Relaxed surfaces of NbHf3GaGe7 (Imm2)

Miller indices refer to the conventional cell with roughly a = 3.8 Å, b = 3.8 Å, c = 29.8 Å. A slab's termination, or an adsorbate's site, needn't be the most stable one. Unless it was free, the lattice is the bulk crystal's, which may come from another functional.

A (001) slab (1 Ga, 7 Ge, 3 Hf and 1 Nb atoms), relaxed in RPBE with the first 4 atoms held:
12
Lattice="3.8079 0 0 0 3.8282 0 0 0 28.0459" pbc="T T F"
Hf 0 0 12.53
Ge 1.904 1.914 13.218
Ge 0 1.914 15.089
Hf 1.904 0 15.67
Ge 0 0 7.524
Hf 1.904 1.914 8.158
Ge 1.904 0 10.338
Ge 0 1.914 10.346
Ga 0 0 17.909
Ge 1.904 1.914 17.906
Nb 0 1.914 19.988
Ge 1.904 0 20.589

A (001) slab with H added as an adsorbate (2 Ga, 14 Ge, 1 H, 6 Hf and 2 Nb atoms), relaxed in RPBE with the first 16 atoms held:
25
Lattice="3.8079 3.8282 0 -3.8079 3.8282 0 0 0 28.0459" pbc="T T F"
Ge 0 0 6.274
Ge 0 3.828 6.274
Hf -1.904 1.914 6.908
Hf 1.904 1.914 6.908
Ge 0 1.914 9.096
Ge -1.904 3.828 9.088
Ge 1.904 3.828 9.088
Ge 0 5.742 9.096
Hf 0 0 11.28
Hf 0 3.828 11.28
Ge -1.904 1.914 11.968
Ge 1.904 1.914 11.968
Ge 0 1.914 13.839
Ge 0 5.742 13.839
Hf -1.904 3.828 14.42
Hf 1.904 3.828 14.42
Ga -0.001 0.003 16.659
Ga -0.001 3.821 16.66
Ge -1.891 5.741 16.655
Ge 1.887 5.741 16.656
Nb -0.004 5.74 18.719
Nb -0.003 1.912 18.818
Ge -1.908 3.825 19.3
Ge 1.899 3.827 19.3
H -0.005 1.916 20.624

A (001) slab with H added as an adsorbate (2 Ga, 14 Ge, 1 H, 6 Hf and 2 Nb atoms), relaxed in RPBE with the first 16 atoms held:
25
Lattice="3.8079 3.8282 0 -3.8079 3.8282 0 0 0 28.0459" pbc="T T F"
Ge 0 0 6.274
Ge 0 3.828 6.274
Hf -1.904 1.914 6.908
Hf 1.904 1.914 6.908
Ge 0 1.914 9.096
Ge -1.904 3.828 9.088
Ge 1.904 3.828 9.088
Ge 0 5.742 9.096
Hf 0 0 11.28
Hf 0 3.828 11.28
Ge -1.904 1.914 11.968
Ge 1.904 1.914 11.968
Ge 0 1.914 13.839
Ge 0 5.742 13.839
Hf -1.904 3.828 14.42
Hf 1.904 3.828 14.42
Ge -1.904 1.922 16.666
Ga 0.008 3.828 16.675
Ga 3.8 3.828 16.675
Ge -1.904 5.734 16.666
Nb 0 1.914 18.733
Nb 0 5.742 18.733
Ge 1.904 3.828 19.3
Ge -1.904 3.828 19.651
H -1.904 3.828 21.235

A (001) slab (2 Ga, 14 Ge, 6 Hf and 2 Nb atoms), relaxed in RPBE with the first 16 atoms held:
24
Lattice="3.8079 3.8282 0 -3.8079 3.8282 0 0 0 28.0459" pbc="T T F"
Ge 0 0 6.274
Ge 0 3.828 6.274
Hf -1.904 1.914 6.908
Hf 1.904 1.914 6.908
Ge 0 1.914 9.096
Ge -1.904 3.828 9.088
Ge 1.904 3.828 9.088
Ge 0 5.742 9.096
Hf 0 0 11.28
Hf 0 3.828 11.28
Ge -1.904 1.914 11.968
Ge 1.904 1.914 11.968
Ge 0 1.914 13.839
Ge 0 5.742 13.839
Hf -1.904 3.828 14.42
Hf 1.904 3.828 14.42
Ga 0 0.001 16.658
Ge -1.903 1.915 16.656
Ge 1.904 1.915 16.656
Ga 0 3.83 16.657
Nb 0.001 1.916 18.731
Nb 0.001 5.744 18.731
Ge -1.903 3.83 19.349
Ge 1.905 3.83 19.349
